Relaxed structures from a DFT study of an N vacancy near the interface of Si3N4 on the polar faces of Al0.25Ga0.75N

They can include metastable forms and reference structures, such as a clean host or a free molecule. Learned potentials proposed many of the starting structures, and made any amorphous part.

A periodic cell (Al20Ga55H21N146Si50), relaxed in r2SCAN:
292
Lattice="11.4786 0 0 -0.4415 11.4701 0 -0.3003 -0.2072 23.7841" pbc="T T T"
H 7.248 10.318 -0.002
N 10.182 1.212 0.472
N 9.133 4.41 0.677
N -0.018 6.595 0.664
N 6.968 1.988 0.768
N 3.812 2.72 0.841
N 6.073 5.052 0.772
N 10.541 9.675 0.817
N 4.287 11.081 0.789
N 1.617 0.414 0.938
N 0.716 3.522 0.859
N 3.07 5.813 0.927
N 8.279 7.381 0.913
N 5.215 8.05 0.897
N 2.098 8.893 0.878
N 7.447 10.427 0.983
Ga 8.717 2.497 1.234
Al 9.23 10.972 1.293
Ga 6.516 0.283 1.406
Ga 3.34 0.894 1.433
Al 0.387 1.674 1.355
Ga 5.671 3.198 1.383
Ga 10.901 4.844 1.443
Ga 7.813 5.584 1.45
Al 4.734 6.279 1.442
Ga 1.764 7.048 1.412
Ga 10.102 7.867 1.369
Al 0.815 10.189 1.415
Ga 2.555 4.102 1.454
Ga 6.959 8.641 1.526
Ga 3.877 9.335 1.499
N 8.773 2.512 3.24
N 9.211 10.936 3.212
N 0.344 1.748 3.266
N 5.649 3.321 3.341
N 10.94 4.831 3.34
N 10.08 7.843 3.31
N 0.842 10.074 3.321
N 6.514 0.206 3.353
N 3.477 0.952 3.375
N 2.56 4.056 3.397
N 7.81 5.547 3.365
N 4.804 6.328 3.36
N 1.72 7.104 3.39
N 6.93 8.612 3.433
N 3.882 9.318 3.42
Ga 1.672 0.441 3.911
Ga 10.081 1.237 3.928
Ga 6.982 2.011 3.916
Al 3.028 5.822 3.928
Ga 10.528 9.654 3.924
Ga 7.441 10.435 3.949
Ga 3.891 2.751 3.972
Ga 0.792 3.507 3.963
Ga 9.176 4.277 3.955
Al 6.071 5.054 3.959
Ga -0.054 6.601 3.994
Ga 8.309 7.342 3.973
Al 5.201 8.076 4.002
Al 2.122 8.855 3.991
Ga 4.334 11.143 4.02
N 6.1 5.033 5.839
N 2.993 5.832 5.842
N 1.69 0.452 5.876
N 10.09 1.219 5.877
N 6.982 1.951 5.884
N 3.893 2.743 5.912
N 0.771 3.532 5.91
N 9.24 4.289 5.895
N -0.041 6.548 5.938
N 8.324 7.351 5.9
N 5.186 8.122 5.878
N 2.158 8.845 5.886
N 10.527 9.647 5.867
N 7.417 10.451 5.898
N 4.367 11.124 5.968
Al 6.546 0.207 6.513
Ga 3.451 0.956 6.543
Ga 0.38 1.726 6.54
Ga 8.755 2.487 6.5
Ga 5.666 3.251 6.517
Ga 2.565 4.036 6.509
Al 10.975 4.786 6.504
Ga 7.864 5.548 6.483
Ga 4.772 6.309 6.495
Al 1.715 7.086 6.474
Ga 10.102 7.869 6.512
Ga 6.973 8.641 6.482
Al 3.889 9.361 6.503
Ga 0.824 10.138 6.527
Ga 9.203 10.909 6.527
N 6.548 0.209 8.414
N 8.765 2.486 8.438
N 10.992 4.764 8.393
N 7.827 5.539 8.413
N 4.835 6.3 8.444
N 1.727 7.081 8.358
N 10.101 7.901 8.447
N 6.953 8.62 8.418
N 3.927 9.323 8.389
N 3.428 0.989 8.5
N 0.425 1.682 8.503
N 5.638 3.274 8.473
N 2.615 3.985 8.465
N 0.847 10.178 8.489
N 9.215 10.9 8.474
Ga 9.199 4.297 9.009
Al 6.112 5.022 9.034
Ga 3.031 5.796 9.048
Ga -0.05 6.581 8.974
Ga 8.311 7.345 8.989
Al 5.233 8.076 8.98
Ga 4.322 11.132 9.04
Al 1.726 0.434 9.139
Ga 10.099 1.218 9.085
Ga 6.99 1.99 9.076
Al 3.909 2.738 9.083
Ga 0.845 3.494 9.11
Ga 2.154 8.85 9.072
Ga 7.433 10.398 9.07
Ga 10.567 9.679 9.164
N 5.235 8.069 10.849
N 9.199 4.295 10.929
N 6.137 4.997 10.929
N -0.04 6.611 10.883
N 8.338 7.356 10.893
N 1.702 0.421 11.048
N 10.096 1.267 11.021
N 7.065 1.985 11.046
N 3.929 2.742 10.978
N 2.98 5.821 10.986
N 2.19 8.794 11.037
N 7.444 10.399 11.031
N 4.293 11.051 10.976
N 0.829 3.463 11.112
N 10.579 9.73 11.178
Al 8.826 2.553 11.55
Ga 10.975 4.838 11.491
Ga 4.793 6.281 11.52
Ga 10.089 7.881 11.549
Ga 6.989 8.579 11.538
Al 3.961 9.264 11.505
Ga 6.486 0.172 11.576
Al 0.377 1.664 11.63
Ga 5.688 3.227 11.601
Ga 7.873 5.601 11.579
Al 1.652 7.038 11.553
Ga 3.479 0.946 11.704
Ga 2.623 4.035 11.728
Ga 9.161 10.999 11.728
Ga 0.959 10.104 11.856
H 0.312 1.371 13.207
H 3.577 1.071 13.261
N 9.108 2.89 13.341
N 6.182 0.128 13.417
N 10.818 5.177 13.419
N 4.995 6.15 13.422
N 1.361 7.099 13.39
N 9.963 7.802 13.431
N 6.991 8.254 13.419
N 4.117 8.734 13.392
N 8.096 5.713 13.509
N 2.986 4.219 13.596
N 9.14 -0.042 13.758
N 5.643 3.219 13.76
H 0.019 4.512 13.822
H 4.23 9.666 13.822
N 1.638 9.751 13.836
H 6.603 3.549 13.928
Si 9.204 4.513 13.911
Si -0.236 6.837 14.027
Si 8.387 7.389 13.998
Si 5.488 7.662 14.036
Si 2.446 8.248 14.047
H 0.465 2.493 14.23
Si 4.554 4.689 14.164
H 9.401 10.886 14.296
Si 7.061 11.233 14.442
Si 5.815 1.478 14.483
Si 9.022 1.678 14.538
N 0.576 3.255 14.913
Si 2.153 3.854 15.034
N 7.445 1.439 15.121
Si 1.11 10.331 15.305
N 1.777 0.547 15.583
N 9.254 4.179 15.567
N 3.009 7.702 15.572
N 10.869 10.502 15.623
N 8.427 7.87 15.699
N 4.844 0.719 15.76
N 10.255 1.68 15.778
N 3.316 2.878 15.835
N 10.998 6.79 15.76
N 5.64 7.803 15.761
N 6.742 10.286 15.775
N 4.555 5.078 15.893
Si 10.686 3.328 15.993
N 1.805 5.246 16.012
Si 0.086 0.66 16.189
Si 3.199 1.253 16.227
H 9.059 4.936 16.209
Si 3.206 6.139 16.265
Si 7.027 8.671 16.299
Si 4.259 8.351 16.632
Si 9.764 7.601 16.718
Si 5.384 11.018 16.706
Si 0.393 5.702 16.832
Si 4.353 3.686 16.945
N 1.313 9.406 16.929
H 6.275 2.401 16.963
N 4.3 9.864 17.2
Si -0.266 10.052 17.253
N -0.384 4.185 17.401
N 5.557 2.64 17.65
H 6.845 6.112 17.689
N 3.488 6.989 17.817
N 0.003 0.225 17.925
N 2.685 1.474 17.857
N 9.44 6.439 17.929
N 10.219 8.892 17.873
N 6.89 0.285 18.021
Si 1.819 8.1 17.999
N 7.099 8.863 18.007
N 3.324 4.27 18.231
N 0.677 6.788 18.157
H 2.232 0.679 18.29
H 8.8 2.14 18.482
Si 7.957 6.068 18.661
Si 7.383 10.461 18.713
N 9.72 2.239 18.91
Si 2.619 2.839 18.873
Si 10.075 3.944 18.855
Si 5.899 1.378 18.978
Si 10.7 6.631 19.124
N 8.355 4.47 19.186
Si 3.853 5.644 19.2
Si 10.419 0.705 19.258
N 8.991 10.737 19.357
Si 6.409 8.223 19.559
N 1.925 8.676 19.617
Si 10.074 9.329 19.583
N 4.95 0.033 19.809
N 10.965 5.091 19.832
N 1.217 3.071 19.868
N 5.343 4.875 19.918
N 3.724 2.4 20.088
N 7.493 6.973 20.077
N 4.788 8.199 20.058
N 10.031 7.754 20.227
N 6.665 9.884 20.155
N 6.399 2.497 20.258
Si 7.088 4.082 20.25
N 2.472 5.85 20.317
N 2.114 0.348 20.392
Si 1.021 4.701 20.517
N -0.131 9.946 20.624
Si 4.836 9.863 20.582
Si 1.597 10.112 20.591
Si 3.742 0.812 20.651
Si 4.906 3.373 20.669
Si 2.164 7.47 20.82
Si 1.099 1.636 20.942
N 10.966 0.989 21.013
H -0.495 10.809 21.05
Si 8.716 7.417 21.3
H 0.295 8.336 21.746
N 2.995 9.81 21.678
Si 7.258 10.158 21.753
N 0.809 7.463 21.924
N 8.343 0.339 22.021
N 7.315 4.383 22.001
N 8.246 8.821 22.128
N 0.677 4.857 22.224
N 5.502 10.21 22.239
N 4.029 0.932 22.338
H 7.535 0.883 22.348
N 4.528 3.652 22.315
N 9.524 6.064 22.255
Si 9.779 1.289 22.374
N 1.643 2.334 22.423
N 10.069 3.064 22.382
H 5.416 6.162 22.365
Si 8.92 4.431 22.687
Si -0.226 6.25 22.677
Si 5.748 4.793 22.808
Si 4.006 10.81 22.827
Si 3.404 2.42 22.907
Si 0.325 3.362 22.926
H 1.855 8.658 23.642
H 10.177 9.433 23.577
H 7.945 7.31 23.683
H 4.942 7.904 23.66

A periodic cell (Al40Ga110H42N291Si100, charge +3), relaxed in HSE06:
583
Lattice="11.0371 11.4701 0 -11.9201 11.4701 0 -0.3003 -0.2072 23.7841" pbc="T T T"
H -4.111 10.33 -0.001
H 7.246 10.387 0.139
N -1.238 1.224 0.475
N 0.071 6.654 0.515
N -1.696 12.681 0.499
N -0.38 18.106 0.537
N -2.312 4.397 0.645
N 6.355 13.186 0.577
N -2.738 15.886 0.68
N 5.654 16.446 0.738
N 0.786 3.553 0.83
N 2.185 8.954 0.83
N -0.88 9.701 0.821
N -7.15 11.072 0.768
N -4.907 13.46 0.797
N 3.401 14.209 0.829
N -5.808 16.522 0.766
N 1.711 20.372 0.842
N 3.132 5.835 0.926
N -3.153 7.37 0.882
N -6.21 8.028 0.903
N 5.295 8.087 0.912
N 4.503 11.236 0.924
N -10.261 11.899 0.95
N -8.067 14.191 0.852
N 0.314 15.015 0.867
N 2.673 17.276 0.941
N -3.573 18.832 0.943
N -1.306 21.153 0.852
N -3.976 10.422 0.994
N 1.248 11.913 0.994
N 7.561 10.414 1.099
Ga 8.316 13.924 1.142
Ga -3.149 13.963 1.246
Ga -1.323 7.885 1.321
Al -2.201 10.986 1.325
Al 0.456 1.705 1.371
Ga -0.507 4.883 1.385
Ga -3.643 5.581 1.419
Ga 1.835 7.089 1.37
Ga 3.967 9.425 1.442
Al -10.596 10.196 1.429
Al 0.871 10.218 1.432
Al 9.336 10.959 1.376
Ga -5.352 11.748 1.412
Ga -8.529 12.361 1.445
Al -0.013 13.161 1.373
Ga 5.213 14.634 1.388
Ga -6.203 14.67 1.405
Ga -0.968 16.351 1.411
Ga 1.366 18.525 1.375
Ga -1.737 19.328 1.357
Ga 2.623 4.126 1.463
Al 4.789 6.297 1.458
Ga -4.47 8.639 1.525
Ga -7.55 9.324 1.493
Ga 2.957 12.39 1.494
Ga 2.126 15.585 1.474
Ga -4.063 17.035 1.466
Al 4.326 17.735 1.452
Ga 7.05 8.609 1.589
Ga 6.229 11.634 1.784
N 8.305 13.959 3.144
N -2.235 10.941 3.237
N 0.366 1.771 3.27
N -0.513 4.849 3.286
N -3.649 5.546 3.334
N -1.365 7.847 3.273
N 0.88 10.084 3.333
N 9.264 10.934 3.276
N -0.069 13.232 3.287
N -3.116 13.99 3.256
N 5.253 14.762 3.321
N -0.948 16.322 3.322
N -1.799 19.315 3.311
N 0.446 21.553 3.331
N 2.591 4.073 3.398
N -6.642 6.319 3.362
N 4.841 6.347 3.372
N 1.751 7.125 3.354
N -4.516 8.612 3.43
N -7.564 9.319 3.413
N 3.928 9.351 3.39
N -5.379 11.678 3.358
N -8.414 12.43 3.383
N 3.074 12.436 3.428
N -6.244 14.803 3.357
N 2.15 15.528 3.413
N -4.081 17.02 3.381
N 1.305 18.582 3.368
N 6.977 8.616 3.486
N 6.151 11.678 3.606
Ga -1.371 1.25 3.933
Ga -2.277 4.282 3.903
Al 3.058 5.844 3.927
Ga -0.917 9.655 3.929
Ga -10.217 11.92 3.924
Ga 1.25 11.925 3.935
Ga -1.812 12.717 3.947
Ga -4.908 13.486 3.926
Al 2.607 17.303 3.931
Ga 0.821 3.534 3.958
Ga -0.022 6.619 3.975
Ga -3.137 7.347 3.96
Al -6.247 8.077 4.002
Al 5.229 8.094 4.023
Al 2.163 8.868 3.988
Ga -4.012 10.437 3.96
Ga -7.117 11.144 4.027
Ga 6.576 13.518 4.026
Ga -8 14.232 3.984
Ga 3.467 14.233 4.013
Ga 0.368 14.994 3.979
Ga -2.707 15.753 3.967
Al -5.82 16.534 3.982
Al 5.656 16.524 3.957
Ga -0.458 18.076 4.008
Ga -3.563 18.799 4.008
Al 1.718 20.322 3.997
Ga -1.33 21.108 3.959
Ga 7.533 10.391 4.082
Ga 4.332 11.14 4.102
N 3.006 5.849 5.845
N 5.664 16.501 5.837
N 2.558 17.312 5.85
N -1.387 1.233 5.88
N 0.779 3.546 5.903
N -2.227 4.284 5.854
N -0.026 6.559 5.92
N -3.14 7.354 5.891
N -6.282 8.124 5.877
N 5.198 8.138 5.902
N -9.31 8.848 5.894
N 2.178 8.856 5.892
N -0.935 9.651 5.876
N -4.051 10.453 5.908
N -10.225 11.93 5.886
N 1.258 11.933 5.905
N -1.818 12.698 5.897
N -4.928 13.43 5.896
N -8.021 14.223 5.92
N 3.462 14.224 5.943
N 0.337 15.014 5.93
N -2.665 15.769 5.912
N -5.809 16.52 5.863
N -3.576 18.827 5.936
N -1.372 21.117 5.9
N 7.446 10.439 5.996
N -7.106 11.128 5.972
N 4.368 11.128 6.032
N 6.554 13.443 5.952
N -0.469 18.028 5.952
Ga 0.389 1.739 6.544
Ga -2.702 2.502 6.534
Ga 2.574 4.053 6.509
Al -0.497 4.801 6.494
Ga -3.604 5.551 6.469
Ga -6.704 6.319 6.503
Ga 4.78 6.324 6.52
Al 1.725 7.098 6.48
Ga -1.364 7.875 6.515
Ga -4.501 8.643 6.486
Ga 6.982 8.624 6.545
Al -7.581 9.362 6.51
Ga 0.836 10.147 6.55
Ga -2.265 10.917 6.536
Al -5.37 11.682 6.519
Ga -3.155 13.966 6.516
Ga -6.247 14.731 6.527
Ga 2.125 15.524 6.533
Al -0.935 16.271 6.534
Ga -4.042 17.024 6.513
Al 1.281 18.564 6.498
Al 3.897 9.36 6.55
Ga -10.634 10.143 6.555
Ga 9.238 10.916 6.574
Al 6.114 11.677 6.562
Ga -8.462 12.434 6.551
Ga 3.007 12.439 6.59
Ga -0.057 13.207 6.569
Ga 5.222 14.738 6.562
Ga -1.8 19.339 6.558
N -0.501 4.785 8.387
N -3.661 5.544 8.401
N 1.719 7.095 8.37
N -4.544 8.623 8.425
N -7.568 9.326 8.396
N 3.918 9.324 8.438
N -5.391 11.683 8.419
N -0.934 16.259 8.427
N -4.099 17.025 8.445
N 1.272 18.563 8.385
N 0.409 1.695 8.51
N -2.726 2.493 8.462
N 2.603 4.005 8.464
N -6.663 6.309 8.458
N 4.824 6.318 8.479
N -1.382 7.909 8.453
N 6.941 8.616 8.48
N -10.638 10.186 8.522
N 0.843 10.189 8.527
N -2.273 10.913 8.485
N 9.215 10.909 8.515
N 6.092 11.679 8.46
N -8.504 12.468 8.507
N 2.975 12.469 8.55
N -0.028 13.163 8.541
N -3.167 13.971 8.456
N 5.179 14.747 8.505
N -6.294 14.757 8.483
N 2.161 15.471 8.489
N -1.823 19.376 8.496
Ga -2.29 4.308 9.006
Al -5.384 5.031 9.033
Ga -0.053 6.597 8.992
Ga -3.179 7.356 8.98
Al -6.27 8.088 9.003
Al 5.22 8.086 9.049
Ga -7.177 11.129 9.043
Ga -2.728 15.78 9.032
Ga -0.489 18.068 9.043
Ga -3.61 18.822 9.047
Ga -1.39 1.229 9.111
Ga 0.832 3.51 9.099
Ga 3.018 5.809 9.066
Ga -9.331 8.853 9.107
Ga 2.143 8.852 9.107
Ga -4.061 10.406 9.064
Ga 7.428 10.399 9.1
Ga 4.306 11.132 9.077
Ga -1.842 12.701 9.112
Ga -4.947 13.464 9.074
Ga 6.531 13.462 9.103
Al -8.029 14.222 9.078
Al 3.444 14.228 9.117
Ga 0.388 14.982 9.138
Al -5.818 16.502 9.055
Ga 2.566 17.282 9.084
Ga -0.931 9.693 9.175
Al -10.207 11.92 9.155
Al 1.268 11.92 9.185
Ga -1.359 21.154 9.207
N -2.307 4.301 10.924
N -5.374 4.995 10.917
N -0.044 6.63 10.916
N -3.164 7.374 10.885
N -6.299 8.083 10.885
N 5.201 8.091 10.941
N -1.423 1.283 11.049
N 2.958 5.829 11.011
N -4.068 10.406 11.022
N -7.237 11.041 10.98
N 4.253 11.044 11.026
N -4.903 13.444 11.04
N -8.032 14.227 10.975
N 3.443 14.23 11.021
N -2.744 15.79 10.953
N -5.808 16.475 10.954
N 2.495 17.304 11.029
N -0.486 18.105 10.968
N -3.596 18.849 10.959
N 0.795 3.486 11.095
N -9.325 8.799 11.074
N 2.162 8.792 11.084
N 7.424 10.398 11.062
N -10.248 11.918 11.077
N 1.246 11.913 11.132
N -1.869 12.761 11.055
N 6.576 13.435 11.075
N 0.354 14.959 11.131
N -0.94 9.75 11.195
N -1.375 21.213 11.226
Ga -0.536 4.851 11.48
Ga -3.644 5.612 11.529
Ga -6.72 6.272 11.515
Ga 4.767 6.278 11.548
Ga -4.529 8.592 11.519
Ga -0.975 16.328 11.54
Al 0.34 1.698 11.626
Al -2.707 2.566 11.551
Al 1.648 7.039 11.616
Ga -1.415 7.895 11.552
Ga 6.972 8.593 11.599
Al -7.578 9.262 11.582
Al 3.907 9.263 11.595
Ga -5.477 11.63 11.562
Ga 6.023 11.617 11.609
Al -3.16 14.052 11.557
Ga -6.267 14.691 11.594
Ga 5.218 14.706 11.629
Ga -4.074 17.085 11.604
Ga -1.84 19.364 11.637
Ga 2.58 4.038 11.722
Ga -8.458 12.43 11.682
Ga 3.041 12.44 11.699
Al -0.111 13.175 11.66
Al 1.203 18.536 11.679
Ga -2.377 11.021 11.753
Ga 9.125 11.016 11.754
Ga 2.126 15.527 11.777
Ga -10.55 10.115 11.863
Ga 0.91 10.095 11.863
H 0.22 1.486 13.206
H -0.22 12.982 13.239
H -8.231 12.608 13.267
H 3.462 12.627 13.335
N -2.541 2.928 13.353
N -0.728 5.178 13.407
N -3.454 5.741 13.438
N -6.517 6.106 13.405
N -1.541 7.786 13.442
N -4.556 8.259 13.396
N 5.634 11.4 13.443
N -5.867 11.487 13.389
N -3.062 14.437 13.354
N 4.957 6.129 13.46
N 1.37 7.054 13.499
N 6.948 8.299 13.51
N -7.47 8.685 13.537
N -1.157 16.654 13.473
N -3.882 17.248 13.532
N -1.966 19.28 13.539
N 2.906 4.226 13.607
N 4.013 8.664 13.597
N 0.907 18.621 13.553
N -6.385 14.615 13.716
N 5.097 14.624 13.715
N 2.454 15.732 13.655
H -0.065 4.512 13.825
N 1.527 9.718 13.843
N -9.934 9.837 13.814
N -2.937 11.455 13.768
N 8.555 11.462 13.817
Si -2.373 4.552 13.874
Si -3.153 7.382 13.934
H -7.257 9.619 13.923
H -5.414 14.871 13.928
Si -2.81 16.029 13.948
H -0.493 15.99 13.895
Si -0.269 6.81 14.027
Si -6.045 7.611 14
H 4.178 9.614 13.963
H 6.059 14.878 13.957
Si 5.462 7.626 14.082
Si -7.418 16.103 14.133
Si -0.691 18.294 14.136
Si -3.558 18.882 14.056
H 0.357 2.618 14.23
Si 2.341 8.254 14.215
Si 4.05 16.143 14.163
H -2.199 10.98 14.348
H -0.014 14.115 14.287
Si 1.897 19.814 14.308
H 9.306 10.987 14.367
Si -4.56 11.189 14.446
Si -6.333 12.822 14.416
Si 5.082 12.786 14.38
Si 6.938 11.197 14.515
Si -3.127 13.193 14.511
Si 8.364 13.183 14.529
N 0.481 3.346 14.947
N 0.106 14.807 15.036
Si 2.107 3.843 15.056
Si -10.584 10.629 15.106
N -4.698 12.854 15.108
N 6.773 12.877 15.097
Si 1.714 15.341 15.136
Si 0.817 10.435 15.166
N 1.15 12.098 15.377
N -10.39 12.307 15.37
N -2.325 4.324 15.548
N -0.842 10.613 15.538
N -1.253 22.159 15.526
N -3.117 7.795 15.633
N -1.843 13.291 15.631
N -2.739 15.766 15.611
N -5.853 7.64 15.712
N -4.96 10.168 15.727
N -7.305 11.979 15.728
N 2.915 14.155 15.692
N -1.438 1.82 15.759
N 4.598 4.951 15.849
N -0.416 6.813 15.785
N 5.625 7.801 15.814
N 4.241 11.922 15.81
N -8.613 14.288 15.772
N -3.499 19.335 15.782
N 6.644 10.294 15.937
N 4.171 16.344 15.883
N -0.864 18.228 15.892
Si -0.937 3.434 15.962
Si -0.558 12.248 15.99
Si -1.34 14.875 16.027
N 2.301 19.497 16.003
Si -0.101 0.846 16.105
H -2.508 5.116 16.144
N 2.807 7.689 16.07
Si 2.585 12.58 16.139
Si -8.896 12.69 16.138
N 1.827 5.184 16.16
Si -4.512 8.584 16.233
H -2.894 16.55 16.227
N 1.477 16.661 16.305
Si 7.033 8.666 16.368
Si 3.311 5.852 16.57
Si -1.74 7.654 16.605
Si -7.158 7.914 16.713
Si -6.282 10.866 16.702
H 6.172 13.737 16.666
Si 4.113 14.848 16.712
N 1.186 9.696 16.762
N -10.214 10.057 16.75
Si -7.479 14.983 16.849
Si -2.125 19.045 16.785
Si 0.372 5.682 16.873
Si 4.361 8.031 16.882
Si 5.286 10.964 16.855
H -5.588 13.668 16.913
Si 0.016 17.175 17.023
Si 2.972 16.829 17.083
Si -0.824 21.714 17.143
N -7.283 9.571 17.329
N 5.485 14.101 17.344
N -0.456 4.203 17.399
Si -9.004 9.162 17.425
Si -0.336 10.321 17.379
Si 1.669 8.286 17.46
N -0.88 15.64 17.473
H -4.595 6.088 17.634
N -1.375 8.968 17.602
N 4.361 9.601 17.586
N -6.321 13.958 17.568
N -0.538 12.031 17.675
N -0.128 0.388 17.842
N 2.249 12.707 17.805
N -9.311 12.841 17.792
H -5.124 17.569 17.83
N -1.636 20.421 17.784
N -2.001 6.504 17.871
N 4.078 6.633 17.939
N -5.21 11.621 17.925
N 3.601 18.157 17.94
N -4.458 8.795 17.951
N -2.534 17.912 18.001
N 3.437 4.109 18.136
N 7.08 8.908 18.108
N 3.155 15.394 18.056
N 0.724 6.917 18.22
H 1.689 11.988 18.24
H -9.884 12.109 18.184
N 6.167 11.694 18.291
N 0.157 18.215 18.432
Si -3.469 6.088 18.583
Si -4.222 10.433 18.639
Si 7.375 10.511 18.822
Si 5.549 13.258 18.821
Si 2.386 14.072 18.806
Si -9.246 14.183 18.822
Si -3.977 17.466 18.754
Si -1.403 3.985 18.865
Si -6.078 12.758 18.939
Si -1.811 15.287 18.929
N -1.78 2.309 19.057
Si -0.838 6.708 19.116
N 2.32 8.543 19.09
N -2.131 13.622 19.097
N -3.052 4.56 19.215
Si 4.031 5.375 19.173
N -9.379 8.849 19.172
Si 3.815 9.335 19.205
N -2.654 10.768 19.209
Si -1.047 0.764 19.27
Si -1.593 9.381 19.259
N -0.237 10.369 19.321
N 9.015 10.774 19.326
Si -1.341 12.013 19.259
N -3.527 15.893 19.265
Si -1.325 17.947 19.257
H -2.707 2.301 19.472
Si -4.98 8.171 19.524
Si -1.798 20.788 19.474
Si 6.573 8.221 19.638
H -3.025 13.547 19.572
N 3.858 13.468 19.716
Si 3.826 17.793 19.659
N 1.274 2.999 19.814
N -0.431 5.156 19.764
N -6.965 11.4 19.782
Si 1.159 18.742 19.772
Si 1.758 7.167 19.949
H 0.619 10.521 19.859
N 1.164 14.509 19.949
N -0.91 16.408 19.932
N -3.91 6.938 20.038
N -8.096 13.747 19.999
N -6.485 16.191 19.97
N 5.001 16.412 20.032
N 2.512 5.656 20.085
N -6.569 7.932 20.109
N -4.869 9.796 20.123
N 2.148 17.359 20.121
N -1.461 7.931 20.152
N 4.923 8.359 20.178
N 4.072 10.676 20.227
N -5.454 13.829 20.231
N 6.17 14.117 20.188
N -4.44 18.395 20.206
N -2.003 19.256 20.165
Si -4.334 4.303 20.3
Si -4.788 15.43 20.287
Si 1.087 4.61 20.435
N 6.88 9.855 20.358
Si -9.757 10.057 20.415
N -9.778 11.785 20.358
N -0.469 21.381 20.427
N 1.696 11.849 20.464
Si 0.782 16.125 20.482
Si -6.689 9.759 20.634
Si 4.56 14.815 20.587
Si 3.27 12.059 20.728
Si -8.15 12.163 20.665
Si -6.937 14.677 20.701
Si 1.176 1.6 20.928
N -0.42 0.958 21.033
Si 5.281 9.873 21.032
Si 0.72 13.034 21.017
H -0.815 22.192 20.953
N -0.887 12.377 21.11
Si -2.721 7.461 21.267
H 0.343 8.31 21.332
N 0.816 7.415 21.422
N 0.267 18.84 21.394
Si -3.143 18.875 21.369
H -0.281 19.697 21.352
N -8.33 9.9 21.506
Si -4.207 10.143 21.72
H 7.292 12.473 21.835
Si 7.63 10.232 21.889
N -4.118 4.451 22.04
N -3.527 11.764 22.038
N 8.117 11.893 21.966
N -4.563 15.761 22.019
N 0.766 4.86 22.136
N -3.258 8.793 22.121
N -1.881 6.084 22.151
N -5.934 10.159 22.232
N 4.067 15.101 22.2
N 0.379 16.308 22.194
N -2.351 17.502 22.216
H 5.47 6.107 22.337
N -7.845 12.403 22.336
N 3.774 12.475 22.333
N -7.344 15.064 22.308
N -3.5 20.289 22.268
Si -1.524 1.346 22.391
N 1.711 2.338 22.396
N -1.319 3.104 22.369
H -6.096 6.17 22.408
H -4.325 12.319 22.36
Si -2.053 12.707 22.382
N -1.787 14.521 22.41
Si -0.138 6.273 22.497
N 5.857 10.531 22.48
N 1.245 13.787 22.491
Si -0.572 17.707 22.499
Si -2.492 4.473 22.672
Si -2.943 15.864 22.69
Si -7.405 10.82 22.806
Si -6.123 16.212 22.803
Si 5.296 16.259 22.771
Si 0.424 3.396 22.9
Si -8.469 13.871 22.925
Si 2.946 13.918 22.903
Si -0.066 14.845 22.927
Si 4.967 11.787 23.33
H 1.899 8.743 23.594
H -1.225 9.505 23.583
H 1.474 20.152 23.606
H -1.674 20.918 23.615
H -3.512 7.33 23.658
H -6.492 7.88 23.668
H 5.047 7.864 23.679
H -3.921 18.758 23.719
